Relaxed surfaces of La2Th3 (R-3m)

Miller indices refer to the conventional cell with roughly a = 3.6 Å, c = 44.2 Å. A slab's termination, or an adsorbate's site, needn't be the most stable one. Unless it was free, the lattice is the bulk crystal's, which may come from another functional.

A (0001) slab (2 La and 3 Th atoms), relaxed in r2SCAN+rVV10 with the first atom held:
5
Lattice="3.5985 0 0 -1.7992 3.1164 0 0 0 27.3258" pbc="T T F"
La 1.799 1.039 13.623
Th 0 0 7.896
Th 0 2.078 10.673
Th 0 2.078 16.537
La 0 0 19.319

A (0001) slab (2 La and 3 Th atoms), relaxed in r2SCAN+rVV10 with the first atom held:
5
Lattice="3.5985 0 0 -1.7992 3.1164 0 0 0 27.3686" pbc="T T F"
Th 0 0 13.746
Th 0 0 7.795
La 1.799 1.039 10.703
Th 0 2.078 16.59
La 1.799 1.039 19.415

A (10-11) slab (10 La and 15 Th atoms), relaxed in r2SCAN+rVV10:
25
Lattice="3.5985 0 0 -1.7992 14.7068 0 0 0 30.5623" pbc="T T F"
La 1.801 2.731 7.871
Th 0.002 5.883 8.886
Th 0.001 0.003 9.233
Th 1.8 8.67 9.564
La 0.001 11.808 10.155
La 0.002 3.053 10.986
Th 1.801 6.031 11.907
Th 1.799 0.217 12.22
Th 0.002 9.002 12.547
La 1.801 12.039 13.309
La 1.798 3.297 14.147
Th 0 6.349 14.923
Th 0 0.44 15.281
Th 1.799 9.238 15.639
La 0.001 12.29 16.415
La -0.002 3.549 17.253
Th 1.797 6.585 18.016
Th 1.799 0.664 18.342
Th -0.002 9.556 18.656
La 1.797 12.534 19.577
La 1.798 3.779 20.407
Th 0 6.918 20.998
Th -0.001 0.878 21.329
Th 1.797 9.705 21.676
La -0.001 12.857 22.692

A (10-17) slab (12 La and 18 Th atoms), relaxed in r2SCAN+rVV10:
30
Lattice="3.5985 0 0 -1.7992 16.3734 0 0 0 30.7112" pbc="T T F"
La 1.801 7.135 7.823
Th 0 4.139 8.348
Th 1.799 10.787 8.556
Th 1.798 1.283 8.733
La 1.8 14.133 8.753
La -0.001 8.549 10.565
Th 1.799 5.506 11.065
Th 0 12.209 11.187
Th 0 2.505 11.479
La 0 15.663 11.521
La 1.801 10.035 13.374
Th -0.001 6.882 13.799
Th 1.8 13.598 13.924
Th 1.8 3.893 14.181
La 0.001 0.686 14.485
La -0.001 11.535 16.226
Th 1.799 8.328 16.53
Th -0.001 14.997 16.787
Th 0.001 5.339 16.913
La 1.798 2.187 17.338
Th 0 9.717 19.232
La 1.799 12.932 19.19
Th 0 0.013 19.525
Th 1.8 6.715 19.647
La 0.001 3.672 20.146
Th 1.801 10.938 21.979
La 0 14.462 21.958
Th 1.799 1.435 22.155
Th 0 8.082 22.363
La 1.797 5.086 22.888

A (10-14) slab (20 La and 30 Th atoms), relaxed in r2SCAN+rVV10:
50
Lattice="3.5985 0 0 0 30.4944 0 0 0 30.6321" pbc="T T F"
Th 0 30.331 8.173
La 0 3.233 8.839
La 0 18.407 9.04
Th 1.799 6.688 9.386
Th 1.799 21.706 9.436
La 1.799 27.722 9.393
Th 0 9.56 9.508
La 1.799 12.647 9.61
Th 0 24.591 9.566
Th 1.799 0.87 10.9
Th 1.799 16.069 10.955
La 1.799 4.212 11.823
La 1.799 19.425 12.064
Th 0 7.388 12.31
Th 1.799 10.409 12.435
Th 0 22.527 12.361
Th 1.799 25.597 12.411
La 0 28.759 12.428
La 0 13.491 12.631
Th 0 1.753 13.819
Th 0 16.914 13.859
La 0 5.108 14.933
La 0 20.328 15.134
Th 1.799 8.263 15.236
Th 1.799 23.492 15.263
Th 0 11.23 15.396
Th 0 26.496 15.369
La 1.799 29.66 15.498
La 1.799 14.385 15.699
Th 1.799 2.579 16.773
Th 1.799 17.741 16.813
La 1.799 6.003 18.001
Th 0 9.084 18.197
La 1.799 21.229 18.204
Th 0 24.391 18.221
Th 1.799 12.106 18.322
Th 1.799 27.461 18.271
La 0 0.069 18.568
La 0 15.282 18.809
Th 0 3.424 19.677
Th 0 18.623 19.732
La 0 6.846 21.022
Th 1.799 9.933 21.124
Th 1.799 25.397 21.066
Th 0 12.805 21.246
La 0 22.266 21.239
Th 0 28.282 21.196
La 1.799 1.087 21.592
La 1.799 16.261 21.793
Th 1.799 19.657 22.459
